Relaxed structures: GdSi on Si(001), with segregated Ga

The contact is strained to fit the semiconductor's face, in one or more orientations, and the learned potential PET-MAD chose the terminations. DFT then relaxed each cell, with the semiconductor's middle held.

A periodic cell with two interfaces (Ga2Gd20Si90), relaxed in r2SCAN:
112
Lattice="7.6929 0 0 0 7.6929 0 -0.0101 -2.9055 39.3236" pbc="T T T"
Si 0 1.923 0.68
Si 3.846 1.923 0.68
Si 0 5.77 0.68
Si 3.846 5.77 0.68
Si 1.923 1.923 2.04
Si 5.77 1.923 2.04
Si 1.923 5.77 2.04
Si 5.77 5.77 2.04
Si 1.923 0 3.4
Si 5.77 0 3.4
Si 1.923 3.846 3.4
Si 5.77 3.846 3.4
Si 0 0 4.76
Si 3.846 0 4.76
Si 0 3.846 4.76
Si 3.846 3.846 4.76
Si -0.001 1.904 6.122
Si 3.845 1.903 6.121
Si -0.001 5.791 6.133
Si 3.845 5.79 6.115
Si 1.923 1.876 7.482
Si 5.767 1.876 7.482
Si 1.936 5.818 7.489
Si 5.755 5.818 7.489
Si 1.92 3.843 8.738
Si 5.769 3.843 8.738
Si 1.913 0.007 8.953
Si 5.775 0.007 8.953
Si -0.002 3.829 10.042
Si 3.844 3.856 10.058
Si -0.002 -0.012 10.358
Si 3.844 0.049 10.354
Si -0.003 5.627 11.5
Si 3.844 5.674 11.529
Ga -0.002 2.052 11.596
Si 3.844 2.11 11.627
Si 1.918 5.093 12.755
Si 5.769 5.093 12.755
Si 1.945 2.685 12.986
Si 5.743 2.685 12.986
Gd -0.003 0.985 14.444
Gd 3.843 0.991 14.492
Si 1.919 6.468 14.656
Si 5.768 6.468 14.656
Gd 1.926 3.738 15.777
Gd 5.76 3.738 15.777
Si -0.003 5.931 16.038
Si 3.843 5.935 16.044
Si -0.003 2.117 17.281
Si 3.843 2.117 17.302
Gd 1.917 -0.1 17.47
Gd 5.769 -0.1 17.47
Si 1.916 2.667 18.765
Si 5.77 2.667 18.765
Gd 3.843 4.85 18.794
Gd -0.003 4.853 18.793
Si 1.92 -1.159 20.263
Si 5.765 -1.159 20.263
Gd -0.004 1.041 20.323
Gd 3.843 1.041 20.324
Gd 1.917 3.76 21.67
Gd 5.767 3.76 21.67
Si -0.004 5.963 21.731
Si 3.843 5.963 21.725
Gd 1.925 -0.051 23.203
Gd 5.76 -0.051 23.203
Si -0.004 2.137 23.244
Si 3.843 2.136 23.235
Gd -0.004 4.896 24.54
Gd 3.843 4.904 24.528
Si 1.923 2.684 24.718
Si 5.763 2.684 24.718
Si 1.927 -1.127 25.964
Si 5.758 -1.127 25.964
Gd -0.004 1.066 26.243
Gd 3.842 1.076 26.254
Si -0.004 -1.682 27.321
Si 3.842 -1.657 27.358
Gd 1.935 3.818 27.546
Gd 5.75 3.818 27.546
Ga -0.005 2.133 29.031
Si 3.841 2.134 29.115
Si -0.006 -0.371 29.248
Si 3.84 -0.305 29.276
Si 1.922 2.735 30.433
Si 5.76 2.736 30.432
Si 1.914 -0.9 30.503
Si 5.767 -0.9 30.503
Si 1.937 4.756 31.733
Si 5.741 4.756 31.733
Si 1.913 0.944 31.938
Si 5.765 0.944 31.938
Si -0.008 4.775 33.127
Si 3.838 4.782 33.153
Si -0.008 0.948 33.256
Si 3.839 0.945 33.254
Si 3.836 -0.982 34.564
Si 7.683 -0.982 34.564
Si 3.836 2.864 34.564
Si 7.683 2.864 34.564
Si 1.913 -0.982 35.924
Si 5.76 -0.982 35.924
Si 1.913 2.864 35.924
Si 5.76 2.864 35.924
Si 1.913 0.941 37.284
Si 5.76 0.941 37.284
Si 1.913 4.787 37.284
Si 5.76 4.787 37.284
Si -0.01 0.941 38.644
Si 3.836 0.941 38.644
Si -0.01 4.787 38.644
Si 3.836 4.787 38.644

A periodic cell with two interfaces (Ga2Gd32Si126), relaxed in r2SCAN:
160
Lattice="7.6929 0 0 0 11.5393 0 -1.2966 -3.9107 37.4599" pbc="T T T"
Si 0 1.923 0.68
Si 3.846 1.923 0.68
Si 0 5.77 0.68
Si 3.846 5.77 0.68
Si 0 9.616 0.68
Si 3.846 9.616 0.68
Si 1.923 1.923 2.04
Si 5.77 1.923 2.04
Si 1.923 5.77 2.04
Si 5.77 5.77 2.04
Si 1.923 9.616 2.04
Si 5.77 9.616 2.04
Si 1.923 0 3.4
Si 5.77 0 3.4
Si 1.923 3.846 3.4
Si 5.77 3.846 3.4
Si 1.923 7.693 3.4
Si 5.77 7.693 3.4
Si 0 0 4.76
Si 3.846 0 4.76
Si 0 3.846 4.76
Si 3.846 3.846 4.76
Si 0 7.693 4.76
Si 3.846 7.693 4.76
Si 3.814 5.766 6.053
Si -0.029 9.617 6.053
Si 3.875 9.616 6.143
Si -0.008 1.934 6.173
Si 3.837 1.92 6.159
Si 0.019 5.763 6.154
Si 5.692 5.795 7.394
Si 1.861 9.583 7.375
Si 1.996 5.726 7.522
Si 5.842 9.665 7.518
Si 1.923 1.91 7.562
Si 5.748 1.93 7.566
Si 1.868 -0.115 8.792
Si 5.706 3.951 8.828
Si 2.021 7.71 8.779
Si 5.858 7.68 8.777
Si 5.905 0.003 8.976
Si 2.083 3.843 8.98
Si 3.819 -0.718 9.912
Si -0.017 4.568 9.942
Si 0.114 6.958 10.001
Si 3.969 8.436 10.023
Ga 0.274 -0.052 10.62
Si 4.111 3.891 10.624
Gd 5.485 1.213 11.708
Gd 1.681 2.609 11.734
Si 2.797 5.574 11.834
Gd 5.609 6.903 11.808
Gd 1.765 8.418 11.823
Si 6.635 9.747 11.879
Si 2.816 -0.162 11.991
Si 6.659 3.969 11.993
Gd 0.61 -0.225 13.775
Si 3.445 1.167 13.843
Si -0.404 2.601 13.832
Gd 4.462 3.994 13.783
Gd 0.688 5.524 13.824
Si 3.455 6.863 13.822
Si -0.406 8.44 13.823
Gd 4.515 9.777 13.824
Si 2.859 -0.273 15.784
Gd 5.634 1.116 15.799
Gd 1.787 2.652 15.785
Si 6.71 4.029 15.774
Si 2.872 5.487 15.798
Gd 5.644 6.881 15.788
Gd 1.794 8.421 15.783
Si 6.713 9.808 15.798
Gd 4.518 -1.772 17.729
Gd 0.681 -0.232 17.731
Si 3.443 1.156 17.735
Si -0.401 2.606 17.735
Gd 4.53 3.994 17.733
Gd 0.673 5.54 17.729
Si 3.447 6.934 17.736
Si -0.398 8.365 17.738
Si 6.716 -1.734 19.689
Si 2.878 -0.28 19.698
Gd 5.639 1.116 19.683
Gd 1.797 2.651 19.686
Si 6.726 4.048 19.692
Si 2.877 5.499 19.686
Gd 5.632 6.88 19.689
Gd 1.785 8.418 19.695
Gd 0.679 -0.21 21.622
Gd 4.528 3.97 21.622
Si 3.442 6.905 21.649
Gd 4.514 -1.772 21.683
Si 3.452 1.147 21.659
Si -0.385 2.621 21.66
Gd 0.672 5.537 21.667
Si -0.407 8.396 21.655
Si 6.751 -1.664 23.592
Si 2.84 -0.254 23.637
Si 6.697 4.019 23.616
Si 2.897 5.411 23.597
Gd 5.658 6.854 23.618
Gd 1.812 8.437 23.619
Gd 5.701 1.136 23.706
Gd 1.856 2.625 23.719
Si 3.438 6.908 25.392
Si -0.408 8.37 25.394
Gd 4.584 -1.722 25.57
Si 3.499 0.969 25.58
Si -0.368 2.77 25.555
Gd 0.734 5.453 25.579
Gd 0.759 -0.377 25.915
Gd 4.594 4.114 25.912
Ga 6.018 1.185 26.921
Si 2.273 2.425 26.998
Si 2.493 -2.671 27.292
Si 6.338 6.42 27.29
Si 6.484 -2.704 27.571
Si 2.637 6.465 27.573
Si 0.454 1.788 28.402
Si 4.265 1.945 28.436
Si 4.412 -2.016 28.628
Si 0.566 5.751 28.621
Si 0.708 -2.059 28.758
Si 4.551 5.795 28.752
Si 0.57 3.713 29.849
Si 0.652 -0.021 29.942
Si 4.414 0.012 29.866
Si 4.471 3.76 29.946
Si 0.679 7.576 30.1
Si 4.526 7.692 30.099
Si 2.557 -0.061 31.327
Si 6.366 -0.048 31.271
Si 2.507 3.775 31.278
Si 6.397 3.776 31.312
Si 2.595 7.624 31.409
Si 6.441 7.634 31.409
Si 2.55 -1.987 32.7
Si 6.396 -1.987 32.7
Si 2.55 1.859 32.7
Si 6.396 1.859 32.7
Si 2.55 5.705 32.7
Si 6.396 5.705 32.7
Si 0.627 -1.987 34.06
Si 4.473 -1.987 34.06
Si 0.627 1.859 34.06
Si 4.473 1.859 34.06
Si 0.627 5.705 34.06
Si 4.473 5.705 34.06
Si 0.627 -0.064 35.42
Si 4.473 -0.064 35.42
Si 0.627 3.782 35.42
Si 4.473 3.782 35.42
Si 0.627 7.629 35.42
Si 4.473 7.629 35.42
Si 2.55 -0.064 36.78
Si 6.396 -0.064 36.78
Si 2.55 3.782 36.78
Si 6.396 3.782 36.78
Si 2.55 7.629 36.78
Si 6.396 7.629 36.78

A periodic cell with two interfaces (Ga2Gd30Si120), relaxed in r2SCAN:
152
Lattice="7.6929 0 0 0 11.5393 0 1.9187 2.6456 36.2645" pbc="T T T"
Si 3.846 1.923 0.68
Si 7.693 1.923 0.68
Si 3.846 5.77 0.68
Si 7.693 5.77 0.68
Si 3.846 9.616 0.68
Si 7.693 9.616 0.68
Si 1.923 1.923 2.04
Si 5.77 1.923 2.04
Si 1.923 5.77 2.04
Si 5.77 5.77 2.04
Si 1.923 9.616 2.04
Si 5.77 9.616 2.04
Si 1.923 3.846 3.4
Si 5.77 3.846 3.4
Si 1.923 7.693 3.4
Si 5.77 7.693 3.4
Si 1.923 11.539 3.4
Si 5.77 11.539 3.4
Si 3.846 3.846 4.76
Si 7.693 3.846 4.76
Si 3.846 7.693 4.76
Si 7.693 7.693 4.76
Si 3.846 11.539 4.76
Si 7.693 11.539 4.76
Si 3.847 9.616 6.057
Si 7.694 9.617 6.056
Si 3.846 1.936 6.173
Si 7.693 1.926 6.157
Si 3.845 5.756 6.18
Si 7.692 5.768 6.162
Si 1.922 9.615 7.364
Si 5.771 9.616 7.363
Si 1.91 1.933 7.559
Si 5.782 1.933 7.559
Si 1.907 5.75 7.569
Si 5.783 5.75 7.568
Si 1.926 7.785 8.802
Si 5.768 7.785 8.801
Si 1.925 11.445 8.808
Si 5.77 11.445 8.808
Si 1.882 3.836 9.034
Si 5.812 3.837 9.034
Si 3.847 8.348 10.127
Si 7.693 8.365 10.132
Si 3.847 10.817 10.127
Si 7.694 10.826 10.127
Si 3.847 3.784 10.358
Si 7.693 3.808 10.597
Gd 1.904 1.23 11.54
Gd 5.786 1.234 11.541
Gd 1.881 6.329 11.506
Gd 5.809 6.328 11.508
Gd 3.842 9.649 12.759
Gd 7.692 9.65 12.764
Gd 3.842 3.86 13.132
Ga 7.686 3.553 13.193
Si 3.845 1.063 13.849
Si 3.843 6.82 13.822
Si 7.69 6.847 13.772
Si 7.691 12.517 13.857
Si 1.937 11.138 14.387
Si 5.752 11.137 14.389
Si 1.88 5.439 14.471
Si 5.804 5.448 14.477
Gd 1.921 8.347 15.548
Gd 5.768 8.352 15.546
Gd 1.857 2.578 15.568
Gd 5.831 2.584 15.564
Gd 3.844 5.439 16.676
Gd 7.689 5.466 16.748
Gd 3.844 11.229 16.701
Gd 7.692 11.238 16.684
Si 3.844 2.515 17.825
Si 3.852 8.284 17.813
Si 7.681 8.284 17.816
Si 7.69 2.525 17.855
Si 1.929 3.972 18.442
Si 5.758 3.973 18.445
Si 1.92 9.732 18.404
Si 5.765 9.742 18.434
Gd 1.921 6.789 19.51
Gd 5.767 6.818 19.583
Gd 1.919 12.558 19.576
Gd 5.767 12.568 19.559
Gd 3.843 3.907 20.713
Gd 7.69 3.911 20.71
Gd 3.778 9.674 20.698
Gd 7.754 9.681 20.692
Si 3.807 6.814 21.785
Si 7.731 6.82 21.789
Si 3.859 12.664 21.875
Si 7.674 12.663 21.876
Si 5.768 5.439 22.44
Si 5.766 11.195 22.416
Si 1.92 11.287 22.407
Si 1.921 5.413 22.489
Gd 5.772 8.397 23.135
Ga 1.913 8.696 23.078
Gd 1.918 2.611 23.505
Gd 5.768 2.612 23.509
Gd 3.825 11.026 24.726
Gd 7.707 11.03 24.727
Gd 3.801 5.932 24.758
Gd 7.732 5.932 24.76
Si 1.918 8.449 25.675
Si 5.764 8.476 25.913
Si 1.919 3.899 26.142
Si 5.764 3.913 26.146
Si 1.918 12.973 26.144
Si 5.764 12.981 26.145
Si 3.8 8.422 27.238
Si 7.728 8.422 27.238
Si 3.844 4.475 27.47
Si 7.685 4.475 27.469
Si 3.842 12.357 27.463
Si 7.687 12.357 27.463
Si 3.827 6.51 28.702
Si 7.705 6.51 28.702
Si 3.828 10.328 28.709
Si 7.704 10.328 28.709
Si 3.84 2.646 28.907
Si 7.69 2.647 28.907
Si 1.92 6.493 30.107
Si 5.766 6.505 30.088
Si 1.92 10.337 30.111
Si 5.766 10.326 30.092
Si 1.918 2.645 30.212
Si 5.765 2.646 30.21
Si 1.919 4.569 31.505
Si 5.765 4.569 31.505
Si 1.919 8.415 31.505
Si 5.765 8.415 31.505
Si 1.919 12.262 31.505
Si 5.765 12.262 31.505
Si 3.842 4.569 32.865
Si 7.688 4.569 32.865
Si 3.842 8.415 32.865
Si 7.688 8.415 32.865
Si 3.842 12.262 32.865
Si 7.688 12.262 32.865
Si 3.842 2.646 34.225
Si 7.688 2.646 34.225
Si 3.842 6.492 34.225
Si 7.688 6.492 34.225
Si 3.842 10.338 34.225
Si 7.688 10.338 34.225
Si 1.919 2.646 35.584
Si 5.765 2.646 35.584
Si 1.919 6.492 35.584
Si 5.765 6.492 35.584
Si 1.919 10.338 35.584
Si 5.765 10.338 35.584
